Relaxed structures: Bi2InS4I

Biaxial strain was applied to Bi2InS4I in the (001) plane. Positive strain is tensile. Indices refer to the conventional cell of the ordered crystal (C2/m). The atoms and the rest of the lattice relaxed, so that the only stress is the imposed one.

Bi2InS4I (C2/m), -3% biaxial strain in the (001) plane, relaxed in r2SCAN (VASP):
{"group": "C2/m", "cell": {"a": 12.339, "b": 3.835, "c": 10.038, "beta": 115.47}, "sites": [["Bi", "4i", 0.2074, 0, 0.7692], ["I", "2d", 0, 0.5, 0.5], ["In", "2a", 0, 0, 0], ["S", "4i", 0.1222, 0.5, 0.9473], ["S", "4i", 0.161, 0, 0.2727]]}

Bi2InS4I (C2/m), -3% biaxial strain in the (001) plane, relaxed in PBEsol (VASP):
{"group": "C2/m", "cell": {"a": 12.156, "b": 3.808, "c": 9.824, "beta": 115.21}, "sites": [["Bi", "4i", 0.2049, 0, 0.7669], ["I", "2d", 0, 0.5, 0.5], ["In", "2a", 0, 0, 0], ["S", "4i", 0.1232, 0.5, 0.9444], ["S", "4i", 0.1602, 0, 0.2764]]}

Bi2InS4I (C2/m), -1.5% biaxial strain in the (001) plane, relaxed in r2SCAN (VASP):
{"group": "C2/m", "cell": {"a": 12.529, "b": 3.895, "c": 9.936, "beta": 116.08}, "sites": [["Bi", "4i", 0.2085, 0, 0.7706], ["I", "2d", 0, 0.5, 0.5], ["In", "2a", 0, 0, 0], ["S", "4i", 0.1199, 0.5, 0.9441], ["S", "4i", 0.1634, 0, 0.2729]]}

Bi2InS4I (C2/m), -1.5% biaxial strain in the (001) plane, relaxed in PBEsol (VASP):
{"group": "C2/m", "cell": {"a": 12.343, "b": 3.867, "c": 9.717, "beta": 115.83}, "sites": [["Bi", "4i", 0.2058, 0, 0.7685], ["I", "2d", 0, 0.5, 0.5], ["In", "2a", 0, 0, 0], ["S", "4i", 0.1207, 0.5, 0.9409], ["S", "4i", 0.163, 0, 0.2767]]}

Bi2InS4I (C2/m), +1.5% biaxial strain in the (001) plane, relaxed in r2SCAN (VASP):
{"group": "C2/m", "cell": {"a": 12.915, "b": 4.013, "c": 9.842, "beta": 117.55}, "sites": [["Bi", "4i", 0.21, 0, 0.7745], ["I", "2d", 0, 0.5, 0.5], ["In", "2a", 0, 0, 0], ["S", "4i", 0.116, 0.5, 0.9385], ["S", "4i", 0.1687, 0, 0.2712]]}

Bi2InS4I (C2/m), +1.5% biaxial strain in the (001) plane, relaxed in PBEsol (VASP):
{"group": "C2/m", "cell": {"a": 12.723, "b": 3.985, "c": 9.66, "beta": 117.5}, "sites": [["Bi", "4i", 0.2061, 0, 0.7736], ["I", "2d", 0, 0.5, 0.5], ["In", "2a", 0, 0, 0], ["S", "4i", 0.1163, 0.5, 0.9344], ["S", "4i", 0.1697, 0, 0.2738]]}

Bi2InS4I (C2/m), +3% biaxial strain in the (001) plane, relaxed in r2SCAN (VASP):
{"group": "C2/m", "cell": {"a": 13.1, "b": 4.073, "c": 9.845, "beta": 118.35}, "sites": [["Bi", "4i", 0.2105, 0, 0.7768], ["I", "2d", 0, 0.5, 0.5], ["In", "2a", 0, 0, 0], ["S", "4i", 0.1144, 0.5, 0.9363], ["S", "4i", 0.1714, 0, 0.2694]]}

Bi2InS4I (C2/m), +3% biaxial strain in the (001) plane, relaxed in PBEsol (VASP):
{"group": "C2/m", "cell": {"a": 12.906, "b": 4.044, "c": 9.704, "beta": 118.48}, "sites": [["Bi", "4i", 0.2056, 0, 0.777], ["I", "2d", 0, 0.5, 0.5], ["In", "2a", 0, 0, 0], ["S", "4i", 0.1145, 0.5, 0.9317], ["S", "4i", 0.1734, 0, 0.2707]]}

Bi2InS4I (C2/m), +3% biaxial strain in the (001) plane, other dimensions held, relaxed in r2SCAN (VASP):
{"group": "C2/m", "cell": {"a": 13.105, "b": 4.073, "c": 9.928, "beta": 117.44}, "sites": [["Bi", "4i", 0.2118, 0, 0.7787], ["I", "2d", 0, 0.5, 0.5], ["In", "2a", 0, 0, 0], ["S", "4i", 0.1158, 0.5, 0.9385], ["S", "4i", 0.1692, 0, 0.2656]]}

Bi2InS4I (C2/m), +3% biaxial strain in the (001) plane, other dimensions held, relaxed in PBEsol (VASP):
{"group": "C2/m", "cell": {"a": 12.911, "b": 4.044, "c": 9.718, "beta": 117.27}, "sites": [["Bi", "4i", 0.2075, 0, 0.7775], ["I", "2d", 0, 0.5, 0.5], ["In", "2a", 0, 0, 0], ["S", "4i", 0.1165, 0.5, 0.9345], ["S", "4i", 0.1702, 0, 0.2682]]}
